Relaxed surfaces of TaMo2Ti2 (I4/mmm)

Miller indices refer to the conventional cell with roughly a = 3.2 Å, c = 16.1 Å. A slab's termination, or an adsorbate's site, needn't be the most stable one. Unless it was free, the lattice is the bulk crystal's, which may come from another functional.

A (110) slab (8 Mo, 4 Ta and 8 Ti atoms), relaxed in RPBE:
20
Lattice="4.5936 0 0 -2.2968 8.0681 0 0 0 21.7904" pbc="T T F"
Mo 2.297 1.58 7.511
Mo 0 6.488 7.511
Ta 0 0 7.59
Ti 0 3.06 7.576
Ti 2.297 5.008 7.576
Ta 2.297 0 9.749
Ti 2.297 3.116 9.657
Ti 0 4.952 9.657
Mo 0 1.644 9.753
Mo 2.297 6.424 9.753
Ta 0 0 12.042
Mo 2.297 1.644 12.037
Mo 0 6.424 12.037
Ti 0 3.116 12.134
Ti 2.297 4.952 12.134
Ta 2.297 0 14.2
Ti 2.297 3.06 14.215
Ti 0 5.008 14.215
Mo 0 1.58 14.279
Mo 2.297 6.488 14.279

A (110) slab with O added as an adsorbate (16 Mo, 1 O, 8 Ta and 16 Ti atoms), relaxed in RPBE with the first 20 atoms held:
41
Lattice="2.2968 8.0681 0 -9.1873 0 0 0 0 21.7904" pbc="T T F"
Ta -4.594 0 6.34
Ta 0 0 6.34
Mo -6.89 1.58 6.261
Mo -2.297 1.58 6.261
Ti -4.594 3.06 6.326
Ti 0 3.06 6.326
Ti -6.89 5.008 6.326
Ti -2.297 5.008 6.326
Mo -4.594 6.488 6.261
Mo 0 6.488 6.261
Ti -6.89 3.116 8.407
Ti -2.297 3.116 8.407
Ti -4.594 4.952 8.407
Ti 0 4.952 8.407
Ta -6.89 0 8.499
Ta -2.297 0 8.499
Mo -4.594 1.644 8.503
Mo 0 1.644 8.503
Mo -6.89 6.424 8.503
Mo -2.297 6.424 8.503
Ta -9.173 0.006 10.781
Ta -4.599 0.004 10.783
Mo -2.3 1.627 10.781
Mo -6.892 1.679 10.784
Ti -6.893 4.963 10.827
Mo -4.596 6.445 10.795
Mo -0.003 6.394 10.797
Ti -4.597 3.111 10.877
Ti -0.001 3.117 10.915
Ti -2.315 4.943 10.894
Ti -4.518 5.014 12.942
Ta 0.011 8.009 12.908
Ta -6.882 0.038 12.958
Mo 0 1.508 13.012
Mo -4.603 1.579 13.027
Ti -2.336 3.017 12.955
Mo -2.341 6.521 13.045
Ti -6.985 3.189 13.101
Ti -0.095 4.954 13.132
Mo -6.885 6.384 13.077
O -7.608 4.736 14.123

A (110) slab with O added as an adsorbate (16 Mo, 1 O, 8 Ta and 16 Ti atoms), relaxed in RPBE with the first 20 atoms held:
41
Lattice="2.2968 8.0681 0 -9.1873 0 0 0 0 21.7904" pbc="T T F"
Ta -4.594 0 6.34
Ta 0 0 6.34
Mo -6.89 1.58 6.261
Mo -2.297 1.58 6.261
Ti -4.594 3.06 6.326
Ti 0 3.06 6.326
Ti -6.89 5.008 6.326
Ti -2.297 5.008 6.326
Mo -4.594 6.488 6.261
Mo 0 6.488 6.261
Ti -6.89 3.116 8.407
Ti -2.297 3.116 8.407
Ti -4.594 4.952 8.407
Ti 0 4.952 8.407
Ta -6.89 0 8.499
Ta -2.297 0 8.499
Mo -4.594 1.644 8.503
Mo 0 1.644 8.503
Mo -6.89 6.424 8.503
Mo -2.297 6.424 8.503
Ta -0.001 0.016 10.776
Mo -2.306 1.644 10.806
Mo -6.884 1.657 10.799
Mo -4.598 6.43 10.766
Mo 0.011 6.404 10.778
Ta -2.295 8.01 10.759
Ti -4.593 3.108 10.932
Ti 0.002 3.111 10.88
Ti -2.287 4.929 10.861
Ti -6.886 4.951 10.852
Ta -6.973 0.032 12.943
Ta 0.068 8.038 12.946
Ti -6.802 3.095 12.974
Ti -2.382 3.072 12.979
Ti 0.032 4.936 12.959
Mo -2.236 6.44 13.042
Mo -6.906 6.498 13.017
Mo -4.599 1.233 13.065
Mo -0.016 1.642 13.069
Ti -4.584 5.179 13.055
O -4.593 3.27 13.3
